Relaxed structures from a DFT study of an adatom of H on free-standing monolayer WS2 (2H) under 2% biaxial tension

They can include metastable forms and reference structures, such as a clean host or a free molecule. Learned potentials proposed many of the starting structures, and made any amorphous part.

A slab (HS72W36, charge +2, net moment 1 μB), relaxed in r2SCAN+rVV10:
109
Lattice="19.4003 0 0 -9.7001 16.8011 0 0 0 19" pbc="T T F"
S 0.009 1.874 7.334
S 3.237 1.868 7.334
S 6.468 1.868 7.328
S 9.699 1.868 7.329
S 12.93 1.868 7.335
S 16.157 1.874 7.334
S -1.617 4.663 7.334
S 1.621 4.668 7.33
S 4.852 4.666 7.328
S 8.084 4.666 7.328
S 11.315 4.666 7.329
S 14.546 4.667 7.33
S -3.235 7.464 7.328
S 0.001 7.465 7.328
S 3.235 7.465 7.328
S 6.468 7.465 7.329
S 9.699 7.465 7.329
S 12.931 7.465 7.328
S -4.853 10.267 7.328
S -1.617 10.267 7.328
S 1.619 10.267 7.328
S 4.851 10.263 7.331
S 8.083 10.263 7.335
S 11.316 10.263 7.33
S -6.47 13.069 7.334
S -3.234 13.069 7.328
S 0.001 13.069 7.328
S 3.236 13.069 7.334
S 6.465 13.055 7.335
S 9.702 13.055 7.334
S -8.072 15.871 7.334
S -4.847 15.87 7.33
S -1.617 15.869 7.328
S 1.614 15.87 7.33
S 4.838 15.871 7.335
S 8.083 15.867 7.401
W 0.056 0.031 8.887
W 3.245 0 8.877
W 6.469 0.003 8.87
W 9.698 0.002 8.87
W 12.922 0 8.878
W 16.111 0.032 8.888
W -1.617 2.798 8.877
W 1.623 2.809 8.877
W 4.855 2.802 8.871
W 8.083 2.801 8.869
W 11.312 2.802 8.872
W 14.544 2.809 8.878
W 0.003 5.6 8.87
W 3.237 5.6 8.869
W 6.468 5.599 8.869
W 9.699 5.599 8.869
W 12.929 5.6 8.87
W 16.164 5.6 8.87
W -1.617 8.398 8.867
W 1.618 8.399 8.868
W 4.852 8.396 8.87
W 8.083 8.394 8.872
W 11.315 8.396 8.87
W 14.549 8.399 8.868
W -3.235 11.201 8.867
W 0.001 11.2 8.867
W 3.234 11.197 8.871
W 6.462 11.19 8.878
W 9.705 11.19 8.878
W 12.932 11.197 8.871
W 8.084 13.936 8.888
W -8.085 14.001 8.878
W -4.848 14.003 8.87
W -1.617 14.002 8.868
W 1.615 14.003 8.871
W 4.851 14.001 8.878
S 8.084 15.868 10.314
S 0.012 1.892 10.427
S 3.244 1.872 10.416
S 6.47 1.868 10.411
S 9.697 1.868 10.411
S 12.923 1.872 10.417
S 16.155 1.892 10.427
S -1.617 4.671 10.411
S 1.622 4.676 10.414
S 4.853 4.668 10.411
S 8.083 4.666 10.41
S 11.313 4.668 10.411
S 14.545 4.676 10.414
S -3.234 7.467 10.408
S 0 7.467 10.408
S 3.234 7.466 10.409
S 6.467 7.462 10.411
S 9.7 7.463 10.411
S 12.933 7.466 10.409
S -4.849 10.266 10.408
S -1.617 10.266 10.405
S 1.616 10.265 10.408
S 4.844 10.257 10.415
S 8.083 10.255 10.417
S 11.322 10.257 10.414
S 6.451 13.044 10.428
S 9.716 13.044 10.427
S -6.463 13.065 10.411
S -3.232 13.066 10.408
S -0.001 13.066 10.408
S 3.229 13.065 10.412
S -8.055 15.865 10.427
S -4.839 15.867 10.414
S -1.617 15.868 10.409
S 1.606 15.867 10.415
S 4.822 15.865 10.427
H 8.086 15.869 11.672

A slab (HS72W36, charge +1), relaxed in r2SCAN+rVV10:
109
Lattice="19.4003 0 0 -9.7001 16.8011 0 0 0 19" pbc="T T F"
S -0.01 1.877 7.338
S 3.244 1.877 7.338
S 6.472 1.869 7.341
S 9.702 1.868 7.334
S 12.932 1.868 7.334
S 16.163 1.869 7.34
S -1.62 4.67 7.336
S 1.617 4.666 7.339
S 4.855 4.67 7.336
S 8.087 4.667 7.334
S 11.317 4.667 7.334
S 14.548 4.667 7.334
S -3.234 7.466 7.334
S 0 7.467 7.333
S 3.235 7.467 7.333
S 6.469 7.466 7.333
S 9.702 7.464 7.334
S 12.933 7.464 7.334
S -4.848 10.262 7.336
S -1.616 10.267 7.333
S 1.617 10.267 7.332
S 4.851 10.267 7.333
S 8.083 10.262 7.336
S 11.318 10.262 7.341
S -6.462 13.053 7.338
S -3.233 13.067 7.339
S 0.001 13.068 7.333
S 3.234 13.068 7.333
S 6.468 13.067 7.339
S 9.697 13.053 7.338
S -4.835 15.871 7.338
S -1.611 15.869 7.336
S 1.617 15.869 7.334
S 4.845 15.869 7.336
S 8.07 15.871 7.338
S -8.083 15.868 7.399
W 3.29 0.032 8.89
W 6.48 0 8.884
W 9.704 0.002 8.877
W 12.931 0.002 8.877
W 16.155 0 8.884
W 19.345 0.032 8.89
W -1.623 2.81 8.884
W 1.617 2.8 8.883
W 4.857 2.811 8.884
W 8.09 2.803 8.879
W 11.317 2.801 8.877
W 14.545 2.803 8.879
W -0.002 5.603 8.878
W 3.237 5.603 8.878
W 6.471 5.602 8.877
W 9.702 5.599 8.877
W 12.933 5.599 8.877
W 16.164 5.601 8.877
W -1.616 8.4 8.876
W 1.617 8.4 8.875
W 4.851 8.4 8.875
W 8.085 8.396 8.877
W 11.318 8.394 8.879
W 14.55 8.396 8.877
W -6.46 11.19 8.884
W -3.232 11.196 8.878
W 0.001 11.2 8.875
W 3.234 11.2 8.875
W 6.467 11.196 8.878
W 9.695 11.19 8.884
W 11.317 13.937 8.89
W -4.849 14 8.883
W -1.612 14.002 8.878
W 1.617 14.001 8.876
W 4.847 14.002 8.878
W 8.084 14 8.883
S -8.084 15.868 10.31
S -0.012 1.892 10.432
S 3.246 1.892 10.432
S 6.478 1.873 10.424
S 9.704 1.868 10.421
S 12.93 1.868 10.421
S 16.157 1.873 10.424
S -1.621 4.677 10.423
S 1.617 4.673 10.419
S 4.856 4.677 10.423
S 8.087 4.669 10.421
S 11.317 4.667 10.42
S 14.548 4.669 10.421
S -3.232 7.467 10.419
S 0.001 7.469 10.419
S 3.234 7.469 10.419
S 6.467 7.467 10.419
S 9.7 7.463 10.421
S 12.935 7.463 10.421
S -4.843 10.257 10.423
S -1.614 10.266 10.419
S 1.617 10.267 10.417
S 4.849 10.266 10.419
S 8.078 10.257 10.423
S 11.317 10.255 10.424
S -6.45 13.044 10.432
S 9.685 13.044 10.432
S -3.227 13.064 10.42
S 0.003 13.066 10.419
S 3.232 13.066 10.419
S 6.462 13.064 10.42
S -4.822 15.865 10.432
S -1.604 15.867 10.423
S 1.617 15.867 10.419
S 4.839 15.867 10.423
S 8.056 15.865 10.432
H -8.085 15.869 11.668

A slab (HS72W36, charge +1), relaxed in r2SCAN+rVV10:
109
Lattice="19.4003 0 0 -9.7001 16.8011 0 0 0 19" pbc="T T F"
S 0.001 1.856 7.842
S 3.235 1.864 7.826
S 6.468 1.869 7.809
S 9.702 1.868 7.801
S 12.936 1.868 7.803
S 16.171 1.864 7.817
S -1.617 4.664 7.811
S 1.62 4.664 7.813
S 4.853 4.665 7.807
S 8.086 4.667 7.801
S 11.318 4.666 7.8
S 14.551 4.664 7.804
S -3.234 7.466 7.801
S 0 7.465 7.802
S 3.235 7.466 7.801
S 6.469 7.466 7.801
S 9.702 7.465 7.801
S 12.933 7.465 7.801
S -4.852 10.266 7.805
S -1.619 10.268 7.801
S 1.617 10.267 7.799
S 4.852 10.266 7.801
S 8.087 10.266 7.807
S 11.316 10.265 7.809
S -6.475 13.069 7.825
S -3.241 13.072 7.811
S -0.002 13.069 7.801
S 3.235 13.068 7.802
S 6.471 13.067 7.813
S 9.704 13.068 7.826
S -4.855 15.874 7.825
S -1.617 15.87 7.804
S 1.618 15.869 7.801
S 4.853 15.869 7.81
S 8.093 15.872 7.842
S -8.077 15.864 7.87
W 9.703 0.002 9.344
W 12.931 0.002 9.346
W 8.088 2.803 9.346
W 11.318 2.801 9.344
W 0.001 5.603 9.35
W 3.239 5.603 9.348
W 6.471 5.601 9.345
W 9.702 5.599 9.343
W 12.933 5.599 9.344
W 16.164 5.602 9.347
W -1.617 8.401 9.343
W 1.618 8.401 9.343
W 4.852 8.399 9.343
W 8.085 8.396 9.345
W 11.317 8.395 9.346
W 14.55 8.397 9.344
W -3.234 11.199 9.347
W 0 11.201 9.342
W 3.234 11.2 9.343
W 6.467 11.195 9.349
W -1.616 14.002 9.347
W 1.616 14.001 9.343
W 4.848 13.999 9.35
W 0.001 -0.001 9.399
W 3.253 0.017 9.386
W 6.477 0.005 9.354
W 16.157 0.002 9.365
W 1.625 2.807 9.367
W 4.857 2.805 9.359
W 14.548 2.801 9.351
W 17.777 2.808 9.365
W 9.7 11.192 9.359
W 12.934 11.19 9.355
W -4.85 14.001 9.362
W 8.082 13.99 9.367
W 11.312 13.976 9.387
S -0.002 1.923 10.915
S 3.25 1.891 10.916
S 6.48 1.873 10.896
S 9.704 1.868 10.887
S 12.929 1.868 10.89
S 16.156 1.873 10.904
S -1.622 4.683 10.895
S 1.622 4.683 10.897
S 4.858 4.677 10.893
S 8.088 4.669 10.888
S 11.317 4.667 10.887
S 14.547 4.67 10.89
S -3.234 7.469 10.887
S 0 7.472 10.887
S 3.235 7.472 10.887
S 6.468 7.466 10.887
S 9.701 7.462 10.888
S 12.934 7.463 10.888
S -4.845 10.258 10.891
S -1.615 10.267 10.886
S 1.616 10.267 10.884
S 4.847 10.263 10.887
S 8.079 10.256 10.893
S 11.318 10.253 10.896
S -6.451 13.038 10.909
S 9.687 13.042 10.917
S -3.227 13.064 10.893
S 0.002 13.066 10.886
S 3.229 13.064 10.887
S 6.455 13.055 10.897
S 8.034 15.841 10.915
S -4.816 15.869 10.909
S -1.606 15.868 10.89
S 1.615 15.867 10.887
S 4.834 15.864 10.895
S -7.94 15.785 11.004
H -9.221 16.524 11.201

A slab (HS72W36, net moment 1 μB), relaxed in r2SCAN+rVV10:
109
Lattice="19.4003 0 0 -9.7001 16.8011 0 0 0 19" pbc="T T F"
S -0.004 1.851 7.437
S 3.235 1.897 7.376
S 6.475 1.871 7.39
S 9.707 1.867 7.397
S 12.939 1.867 7.407
S 16.171 1.866 7.42
S -1.616 4.661 7.421
S 1.612 4.663 7.414
S 4.852 4.678 7.395
S 8.088 4.672 7.397
S 11.322 4.669 7.405
S 14.554 4.667 7.414
S -3.234 7.466 7.416
S -0.003 7.465 7.413
S 3.231 7.468 7.405
S 6.468 7.471 7.402
S 9.704 7.47 7.407
S 12.936 7.469 7.413
S -4.854 10.27 7.421
S -1.62 10.265 7.413
S 1.614 10.265 7.408
S 4.849 10.268 7.406
S 8.084 10.268 7.411
S 11.319 10.27 7.42
S -6.482 13.071 7.437
S -3.239 13.064 7.414
S 0 13.064 7.405
S 3.234 13.066 7.406
S 6.469 13.068 7.414
S 9.705 13.071 7.434
S -4.822 15.854 7.376
S -1.605 15.863 7.395
S 1.621 15.866 7.402
S 4.852 15.867 7.411
S 8.089 15.869 7.434
S -8.093 15.862 7.474
W 3.288 0.03 8.881
W 6.479 -0.001 8.93
W 9.703 0 8.94
W 12.932 -0.001 8.948
W 4.856 2.81 8.93
W 8.089 2.803 8.935
W 11.319 2.8 8.945
W 3.236 5.601 8.946
W 6.469 5.602 8.94
W 9.702 5.601 8.945
W 4.849 8.4 8.946
W 8.083 8.398 8.948
W 3.232 11.199 8.949
W -1.614 14.002 8.946
W 1.616 14 8.946
W 16.157 0 8.961
W -1.617 2.799 8.969
W 1.62 2.795 8.957
W 14.55 2.8 8.956
W -3.233 5.6 8.958
W 0.001 5.6 8.958
W 12.934 5.6 8.952
W -4.85 8.4 8.958
W -1.616 8.4 8.957
W 1.616 8.4 8.951
W 11.317 8.399 8.956
W -6.468 11.2 8.969
W -3.232 11.2 8.958
W 0 11.2 8.951
W 6.464 11.198 8.952
W 9.695 11.192 8.961
W -4.852 14.006 8.957
W 4.847 13.999 8.952
W 8.075 13.995 8.968
W 11.304 13.988 9.005
W 9.682 16.796 9.004
S 0.003 1.883 10.517
S 3.249 1.857 10.471
S 6.471 1.869 10.47
S 9.699 1.867 10.482
S 12.929 1.866 10.491
S 16.159 1.868 10.504
S -1.616 4.671 10.503
S 1.625 4.666 10.493
S 4.856 4.666 10.482
S 8.084 4.665 10.482
S 11.315 4.665 10.489
S 14.548 4.667 10.497
S -3.233 7.467 10.499
S 0.003 7.468 10.497
S 3.235 7.465 10.489
S 6.465 7.463 10.487
S 9.697 7.463 10.491
S 12.933 7.464 10.497
S -4.846 10.264 10.503
S -1.614 10.268 10.497
S 1.617 10.267 10.492
S 4.846 10.263 10.491
S 8.074 10.257 10.496
S 11.314 10.259 10.504
S 9.678 13.039 10.515
S -6.451 13.061 10.517
S -3.229 13.074 10.493
S 0 13.069 10.49
S 3.228 13.065 10.491
S 6.454 13.06 10.5
S -4.85 15.886 10.472
S -1.614 15.872 10.482
S 1.613 15.867 10.487
S 4.837 15.864 10.496
S 8.048 15.861 10.515
S -8.199 15.8 10.658
H 10.319 15.292 11.624

A slab (HS72W36, net moment 1 μB), relaxed in r2SCAN+rVV10:
109
Lattice="19.4003 0 0 -9.7001 16.8011 0 0 0 19" pbc="T T F"
S 0.012 1.884 7.35
S 6.47 1.868 7.348
S 9.699 1.869 7.348
S 16.156 1.881 7.347
S 1.622 4.673 7.348
S 4.854 4.668 7.349
S 8.084 4.666 7.348
S 11.314 4.666 7.348
S 14.547 4.672 7.349
S -3.234 7.467 7.346
S 0.001 7.468 7.347
S 3.233 7.467 7.347
S 6.467 7.463 7.349
S 9.701 7.463 7.349
S 12.933 7.466 7.348
S -4.848 10.266 7.347
S -1.617 10.267 7.346
S 1.616 10.265 7.347
S 4.847 10.259 7.349
S 6.457 13.048 7.35
S -3.231 13.066 7.347
S -0.001 13.067 7.347
S -1.616 15.868 7.348
S 1.61 15.867 7.349
S 4.832 15.869 7.347
S 3.239 1.872 7.353
S 12.928 1.87 7.355
S -1.617 4.67 7.353
S 8.082 10.259 7.354
S 11.319 10.259 7.351
S 9.71 13.049 7.351
S -6.464 13.065 7.352
S 3.23 13.066 7.353
S -8.064 15.868 7.35
S -4.842 15.869 7.351
S 8.083 15.868 7.416
W 0.065 0.039 8.896
W 3.247 0.003 8.894
W 6.472 0.002 8.889
W 9.697 0.002 8.889
W 16.099 0.039 8.896
W -1.619 2.802 8.892
W 1.625 2.815 8.893
W 4.857 2.803 8.89
W 8.084 2.801 8.889
W 11.311 2.803 8.891
W 14.545 2.812 8.894
W -3.236 5.605 8.889
W 0.004 5.605 8.889
W 3.237 5.604 8.889
W 6.469 5.599 8.889
W 9.7 5.599 8.889
W 12.93 5.601 8.889
W -4.849 8.399 8.888
W -1.617 8.401 8.887
W 1.617 8.4 8.887
W 4.848 8.395 8.889
W 8.084 8.393 8.891
W 11.318 8.394 8.889
W -6.462 11.197 8.889
W -3.232 11.199 8.887
W -0.001 11.2 8.887
W 3.231 11.194 8.889
W 6.458 11.185 8.894
W 9.704 11.187 8.894
W 8.082 13.924 8.896
W -8.077 13.997 8.892
W -4.845 13.998 8.889
W -1.616 14 8.887
W 1.611 14 8.889
W 4.846 14.001 8.892
W 3.22 16.799 8.894
S 8.083 15.868 10.297
S 0.013 1.895 10.437
S 3.243 1.874 10.432
S 6.471 1.867 10.43
S 9.698 1.868 10.431
S 12.924 1.872 10.431
S 16.155 1.892 10.44
S -1.617 4.674 10.427
S 1.622 4.679 10.432
S 4.854 4.669 10.43
S 8.084 4.666 10.43
S 11.314 4.668 10.431
S 14.546 4.678 10.431
S -3.233 7.469 10.428
S 0 7.47 10.428
S 3.232 7.467 10.429
S 6.466 7.462 10.43
S 9.702 7.462 10.431
S 12.934 7.466 10.429
S -4.846 10.265 10.428
S -1.617 10.267 10.427
S 1.614 10.265 10.428
S 4.842 10.256 10.432
S 8.082 10.254 10.432
S 11.324 10.256 10.43
S 6.448 13.042 10.437
S 9.718 13.043 10.437
S -6.46 13.063 10.428
S -3.23 13.065 10.428
S -0.002 13.065 10.429
S 3.227 13.064 10.427
S -8.054 15.863 10.437
S -4.837 15.866 10.429
S -1.616 15.867 10.429
S 1.605 15.865 10.431
S 4.822 15.864 10.44
H 8.078 15.873 11.654

A slab (HS72W36, charge +1), relaxed in HSE06:
109
Lattice="19.3326 0 0 -9.6663 16.7425 0 0 0 19" pbc="T T F"
S -0.011 1.87 7.346
S 3.232 1.871 7.345
S 6.449 1.862 7.345
S 9.668 1.862 7.339
S 12.888 1.862 7.34
S 16.106 1.863 7.348
S 1.611 4.649 7.345
S -1.615 4.654 7.341
S 4.837 4.654 7.34
S 8.058 4.65 7.338
S 11.278 4.65 7.338
S 14.497 4.651 7.34
S -3.223 7.441 7.338
S -0.001 7.441 7.337
S 3.222 7.441 7.337
S 6.445 7.44 7.337
S 9.668 7.439 7.338
S 12.888 7.439 7.339
S -4.832 10.226 7.34
S -1.612 10.231 7.338
S 1.611 10.232 7.337
S 4.833 10.231 7.337
S 8.054 10.226 7.34
S 11.277 10.227 7.345
S -6.44 13.008 7.344
S -3.223 13.023 7.345
S 0 13.022 7.338
S 3.222 13.023 7.338
S 6.445 13.023 7.345
S 9.662 13.007 7.345
S -4.819 15.816 7.344
S -1.605 15.814 7.341
S 1.611 15.813 7.339
S 4.828 15.814 7.342
S 8.041 15.817 7.347
S -8.055 15.812 7.407
W 3.277 0.032 8.893
W 6.457 -0.001 8.884
W 9.67 0.002 8.878
W 12.885 0.002 8.878
W 16.098 0 8.886
W 19.278 0.031 8.895
W -1.617 2.802 8.886
W 1.611 2.791 8.885
W 4.839 2.801 8.884
W 8.061 2.793 8.879
W 11.278 2.791 8.877
W 14.494 2.794 8.881
W -0.003 5.584 8.878
W 3.225 5.584 8.877
W 6.448 5.582 8.876
W 9.667 5.58 8.876
W 12.888 5.58 8.877
W 16.107 5.583 8.878
W -1.611 8.372 8.876
W 1.611 8.371 8.874
W 4.833 8.371 8.874
W 8.056 8.367 8.876
W 11.277 8.365 8.879
W 14.499 8.367 8.877
W -6.438 11.151 8.884
W -3.221 11.158 8.878
W 0 11.162 8.875
W 3.222 11.162 8.874
W 6.443 11.158 8.878
W 9.659 11.151 8.884
W 11.277 13.889 8.893
W -4.833 13.952 8.884
W -1.607 13.953 8.878
W 1.611 13.952 8.876
W 4.829 13.953 8.879
W 8.055 13.952 8.885
S -8.054 15.811 10.311
S -0.012 1.888 10.431
S 3.236 1.887 10.429
S 6.455 1.866 10.419
S 9.67 1.862 10.416
S 12.885 1.862 10.417
S 16.1 1.867 10.421
S -1.616 4.663 10.419
S 1.612 4.658 10.415
S 4.839 4.662 10.417
S 8.059 4.653 10.415
S 11.277 4.651 10.415
S 14.496 4.654 10.417
S -3.222 7.442 10.415
S 0 7.444 10.414
S 3.222 7.444 10.413
S 6.444 7.441 10.414
S 9.666 7.437 10.415
S 12.889 7.437 10.416
S -4.826 10.221 10.418
S -1.609 10.231 10.414
S 1.611 10.231 10.411
S 4.83 10.23 10.413
S 8.048 10.221 10.418
S 11.277 10.219 10.419
S -6.427 12.997 10.429
S -3.217 13.019 10.415
S 0.002 13.02 10.414
S 3.219 13.02 10.414
S 6.438 13.018 10.416
S 9.65 12.997 10.429
S -4.803 15.81 10.429
S -1.599 15.811 10.418
S 1.611 15.812 10.415
S 4.82 15.811 10.419
S 8.025 15.809 10.43
H -8.051 15.813 11.663

A slab (HS72W36, net moment 1 μB), relaxed in HSE06:
109
Lattice="19.3326 0 0 -9.6663 16.7425 0 0 0 19" pbc="T T F"
S -0.005 1.843 7.448
S 3.222 1.897 7.38
S 6.452 1.865 7.396
S 9.674 1.861 7.404
S 12.894 1.861 7.415
S 16.115 1.86 7.429
S -1.611 4.645 7.43
S 1.604 4.648 7.423
S 4.835 4.664 7.401
S 8.06 4.657 7.404
S 11.282 4.653 7.413
S 14.503 4.651 7.422
S -3.223 7.44 7.425
S -0.003 7.439 7.422
S 3.219 7.443 7.413
S 6.445 7.446 7.41
S 9.67 7.445 7.415
S 12.89 7.443 7.422
S -4.838 10.234 7.43
S -1.614 10.229 7.422
S 1.608 10.23 7.416
S 4.832 10.232 7.414
S 8.056 10.233 7.419
S 11.28 10.235 7.429
S -6.461 13.025 7.448
S -3.228 13.017 7.422
S 0 13.018 7.413
S 3.222 13.02 7.414
S 6.446 13.023 7.422
S 9.672 13.026 7.444
S -4.801 15.794 7.379
S -1.598 15.807 7.401
S 1.615 15.81 7.41
S 4.835 15.812 7.419
S 8.062 15.815 7.444
S -8.066 15.806 7.484
W 3.281 0.034 8.875
W 6.457 -0.001 8.93
W 9.67 0 8.943
W 4.839 2.802 8.93
W 8.06 2.793 8.937
W 11.279 2.791 8.948
W 3.224 5.582 8.949
W 6.446 5.583 8.943
W 9.668 5.581 8.948
W 4.832 8.371 8.949
W -1.609 13.953 8.949
W 1.61 13.951 8.949
W 12.886 -0.001 8.952
W 16.1 0 8.966
W -1.612 2.79 8.974
W 1.612 2.787 8.961
W 14.498 2.791 8.96
W -3.223 5.581 8.963
W 0 5.582 8.962
W 12.889 5.581 8.956
W -4.833 8.371 8.963
W -1.611 8.371 8.961
W 1.61 8.371 8.954
W 8.054 8.369 8.951
W 11.277 8.37 8.96
W -6.445 11.161 8.974
W -3.221 11.161 8.962
W -0.001 11.161 8.954
W 3.22 11.16 8.952
W 6.44 11.159 8.956
W 9.661 11.152 8.966
W 4.829 13.95 8.956
W 8.046 13.947 8.972
W 11.264 13.938 9.012
W -4.836 13.955 8.961
W 9.647 16.737 9.013
S 3.239 1.849 10.467
S 0.002 1.879 10.518
S 6.448 1.862 10.466
S 9.664 1.861 10.479
S 12.882 1.859 10.49
S 16.101 1.862 10.504
S 4.839 4.65 10.48
S 8.055 4.648 10.479
S 11.274 4.649 10.487
S -1.611 4.656 10.503
S 1.619 4.652 10.492
S 14.496 4.651 10.497
S -3.222 7.441 10.499
S 0.003 7.443 10.497
S 3.224 7.44 10.488
S 6.442 7.437 10.485
S 9.663 7.436 10.49
S 12.887 7.438 10.497
S -4.828 10.228 10.503
S -1.608 10.233 10.497
S 1.611 10.231 10.491
S 4.829 10.228 10.489
S 8.045 10.221 10.495
S 11.274 10.222 10.504
S -6.426 13.014 10.518
S -3.217 13.028 10.492
S 0 13.024 10.488
S 3.217 13.02 10.489
S 6.43 13.014 10.499
S 9.641 12.991 10.515
S -4.834 15.832 10.467
S -1.609 15.817 10.479
S 1.607 15.812 10.485
S 4.819 15.809 10.495
S 8.016 15.805 10.515
S -8.185 15.737 10.673
H 10.267 15.23 11.621

A slab (HS72W36, net moment 1 μB), relaxed in HSE06:
109
Lattice="19.3326 0 0 -9.6663 16.7425 0 0 0 19" pbc="T T F"
S 0.012 1.878 7.357
S 3.227 1.867 7.361
S 6.447 1.862 7.355
S 9.665 1.863 7.354
S 12.883 1.865 7.361
S 16.098 1.876 7.354
S -1.612 4.654 7.36
S 1.615 4.658 7.355
S 4.836 4.652 7.355
S 8.055 4.651 7.354
S 11.275 4.651 7.354
S 14.496 4.658 7.355
S -3.222 7.442 7.353
S 0 7.443 7.353
S 3.221 7.442 7.353
S 6.444 7.437 7.355
S 9.667 7.438 7.355
S 12.889 7.441 7.354
S -4.831 10.231 7.354
S -1.611 10.232 7.353
S 1.609 10.231 7.354
S 4.829 10.223 7.355
S 8.054 10.223 7.359
S 11.28 10.224 7.357
S -6.441 13.021 7.359
S -3.22 13.021 7.354
S -0.001 13.022 7.353
S 3.218 13.022 7.359
S 6.434 13.002 7.358
S 9.677 13.003 7.359
S -8.036 15.814 7.358
S -4.825 15.814 7.358
S -1.611 15.814 7.354
S 1.603 15.813 7.356
S 4.814 15.815 7.354
S 8.054 15.814 7.427
W 0.065 0.04 8.9
W 3.235 0.003 8.896
W 6.45 0.003 8.891
W 9.663 0.003 8.891
W 12.876 -0.001 8.895
W 16.042 0.04 8.899
W -1.614 2.792 8.895
W 1.618 2.808 8.896
W 4.84 2.794 8.892
W 8.056 2.792 8.89
W 11.271 2.794 8.892
W 14.495 2.806 8.895
W -3.226 5.587 8.89
W 0.004 5.587 8.891
W 3.225 5.585 8.89
W 6.446 5.58 8.89
W 9.666 5.58 8.89
W 12.885 5.583 8.89
W -4.832 8.371 8.889
W -1.611 8.372 8.888
W 1.61 8.371 8.889
W 4.83 8.366 8.89
W 8.056 8.364 8.892
W 11.279 8.365 8.89
W 6.436 11.145 8.895
W 9.671 11.146 8.895
W -6.44 11.158 8.891
W -3.22 11.161 8.889
W -0.002 11.162 8.888
W 3.219 11.157 8.89
W -4.827 13.949 8.891
W 8.053 13.877 8.899
W -8.048 13.951 8.895
W -1.61 13.952 8.889
W 1.605 13.951 8.891
W 4.827 13.954 8.894
S 8.053 15.812 10.296
S 0.013 1.891 10.436
S 3.232 1.87 10.429
S 6.448 1.862 10.428
S 9.664 1.862 10.427
S 12.879 1.868 10.427
S 16.097 1.889 10.438
S -1.612 4.659 10.423
S 1.616 4.665 10.429
S 4.837 4.654 10.427
S 8.055 4.651 10.426
S 11.274 4.653 10.427
S 14.495 4.664 10.429
S -3.222 7.444 10.425
S 0 7.445 10.425
S 3.22 7.442 10.426
S 6.443 7.437 10.426
S 9.668 7.437 10.426
S 12.89 7.441 10.426
S -4.829 10.23 10.424
S -1.611 10.232 10.424
S 1.607 10.23 10.424
S 4.825 10.22 10.428
S 8.053 10.218 10.429
S 11.285 10.22 10.427
S -6.437 13.018 10.425
S -3.218 13.019 10.425
S -0.002 13.02 10.426
S 3.214 13.019 10.424
S 6.424 12.995 10.433
S 9.686 12.996 10.433
S -8.024 15.809 10.436
S -4.819 15.811 10.427
S -1.61 15.813 10.426
S 1.598 15.81 10.428
S 4.802 15.809 10.437
H 8.045 15.816 11.647

A slab (HS72W36, charge -1), relaxed in r2SCAN+rVV10:
109
Lattice="19.4003 0 0 -9.7001 16.8011 0 0 0 19" pbc="T T F"
S 0 1.836 7.45
S 3.235 1.903 7.355
S 6.477 1.872 7.383
S 9.709 1.867 7.399
S 12.941 1.866 7.414
S 16.176 1.862 7.428
S -1.613 4.654 7.43
S 1.611 4.664 7.411
S 4.852 4.68 7.391
S 8.089 4.674 7.4
S 11.323 4.67 7.411
S 14.556 4.666 7.421
S -3.234 7.466 7.423
S -0.003 7.464 7.418
S 3.23 7.47 7.407
S 6.467 7.472 7.407
S 9.703 7.474 7.415
S 12.936 7.472 7.422
S -4.859 10.277 7.43
S -1.62 10.264 7.418
S 1.614 10.265 7.412
S 4.849 10.268 7.413
S 8.083 10.271 7.419
S 11.318 10.277 7.428
S -6.493 13.083 7.45
S -3.237 13.063 7.41
S 0.002 13.061 7.407
S 3.234 13.065 7.413
S 6.469 13.068 7.425
S -4.815 15.849 7.353
S -1.604 15.862 7.391
S 1.621 15.864 7.407
S 4.853 15.864 7.419
S 9.708 13.082 7.457
S -8.116 15.849 7.45
S 8.1 15.866 7.456
W 3.267 0.015 8.821
W 9.701 -0.001 8.941
W 1.638 2.792 8.946
W 4.85 2.805 8.917
W 8.087 2.802 8.932
W 11.319 2.8 8.949
W 3.235 5.601 8.943
W 6.466 5.601 8.941
W 9.701 5.602 8.949
W -4.843 14.023 8.945
W -1.614 14 8.943
W -3.228 16.798 8.917
W 14.553 2.797 8.962
W 17.786 2.79 8.978
W -3.23 5.599 8.965
W 0.005 5.598 8.961
W 12.935 5.601 8.958
W -4.849 8.404 8.964
W -1.616 8.4 8.962
W 1.616 8.399 8.954
W 4.848 8.398 8.95
W 8.079 8.399 8.955
W 11.316 8.404 8.962
W -3.231 11.205 8.96
W 0 11.2 8.954
W 3.23 11.198 8.954
W 6.461 11.198 8.961
W 9.693 11.192 8.969
W 12.927 11.207 8.978
W 1.614 13.999 8.95
W 4.845 13.996 8.961
W 8.069 13.992 8.986
W 11.292 14.026 9.04
W 3.23 16.797 8.954
W 6.456 16.799 8.969
W 9.708 16.768 9.039
S 3.245 1.814 10.449
S 0.018 1.883 10.522
S 6.463 1.864 10.458
S 9.695 1.866 10.482
S 12.928 1.864 10.495
S 16.161 1.864 10.513
S -1.611 4.667 10.507
S 1.631 4.657 10.489
S 4.85 4.656 10.478
S 8.081 4.662 10.482
S 11.314 4.665 10.492
S 14.55 4.666 10.502
S -3.232 7.468 10.504
S 0.004 7.467 10.501
S 3.234 7.461 10.491
S 6.462 7.46 10.49
S 9.696 7.463 10.495
S 12.933 7.467 10.502
S -4.846 10.272 10.506
S -1.614 10.27 10.5
S 1.615 10.266 10.496
S 4.843 10.26 10.496
S 8.071 10.256 10.505
S 11.312 10.264 10.513
S 9.671 13.039 10.533
S -6.442 13.075 10.521
S -3.233 13.083 10.489
S -0.004 13.07 10.491
S 3.224 13.064 10.496
S 6.446 13.055 10.514
S -4.887 15.901 10.45
S -1.625 15.872 10.478
S 1.609 15.867 10.49
S 4.834 15.862 10.505
S 8.044 15.856 10.533
S -8.274 15.758 10.775
H 10.145 15.195 11.647
